Relaxed point defects in Mg4NiRh3 (R-3m)

Each is one defect in a periodic cell, named by the atoms that it adds and removes. Nearby atoms may have rearranged, and its site needn't be the most stable one. Unless it was free, the lattice is the bulk crystal's, which may come from another functional.

One Mg vacancy (Mg27Ni7Rh21, net moment 2.1 μB), relaxed in r2SCAN:
55
Lattice="-2.1711 -6.2674 7.0937 -6.5132 -1.2535 -7.0937 4.3422 -5.0139 -7.0937" pbc="T T T"
Mg -2.164 -6.268 -11.528
Mg -4.324 -4.991 -9.753
Mg -2.165 -8.771 -9.738
Mg 0.006 -5.014 -9.747
Rh -2.169 -6.204 -8.759
Mg -4.277 -7.548 -7.962
Mg -0.049 -7.538 -7.961
Mg -2.164 -3.71 -8.005
Ni -4.222 -5.085 -7.055
Ni -0.114 -5.077 -7.051
Mg -4.323 -10.015 -6.223
Ni -2.164 -6.253 -6.236
Mg 2.179 -6.255 -6.206
Mg -4.321 -2.531 -6.209
Rh -2.157 -11.323 -5.353
Rh -4.287 -7.436 -5.374
Rh -0.039 -7.428 -5.37
Rh -2.154 -3.866 -5.405
Rh -6.508 -3.756 -5.356
Rh 2.188 -3.745 -5.369
Mg -2.163 -8.763 -4.52
Mg -4.347 -4.994 -4.428
Mg 0.038 -4.987 -4.416
Rh -2.148 -6.275 -3.652
Rh -4.318 -10.005 -3.589
Rh -0.025 -10.027 -3.584
Rh 0.015 -2.499 -3.558
Rh -6.523 -6.256 -3.533
Rh 2.202 -6.265 -3.521
Rh -4.337 -2.523 -3.517
Mg -4.332 -7.514 -2.679
Mg 0.003 -7.516 -2.675
Mg -2.138 -3.772 -2.679
Rh -2.164 -8.76 -1.78
Rh 2.135 -8.803 -1.757
Rh -4.287 -5.034 -1.752
Rh -6.512 -8.749 -1.74
Rh 0.04 -5.029 -1.728
Rh -2.181 -1.283 -1.725
Mg -0.029 -10.053 -0.891
Mg -2.137 -6.272 -0.904
Mg -6.506 -6.243 -0.884
Mg 0.025 -2.516 -0.883
Ni -8.662 -7.507 -0.005
Ni -4.341 -7.482 -0.013
Ni 0.039 -7.524 -0.021
Ni -2.187 -3.747 -0.02
Mg -2.17 -8.776 0.863
Mg -4.34 -4.99 0.877
Mg 0.005 -5.006 0.884
Rh -2.173 -6.265 1.713
Mg 0.012 -7.503 2.641
Mg -2.178 -3.754 2.637
Mg -4.33 -7.548 2.651
Mg -2.189 -6.277 4.421
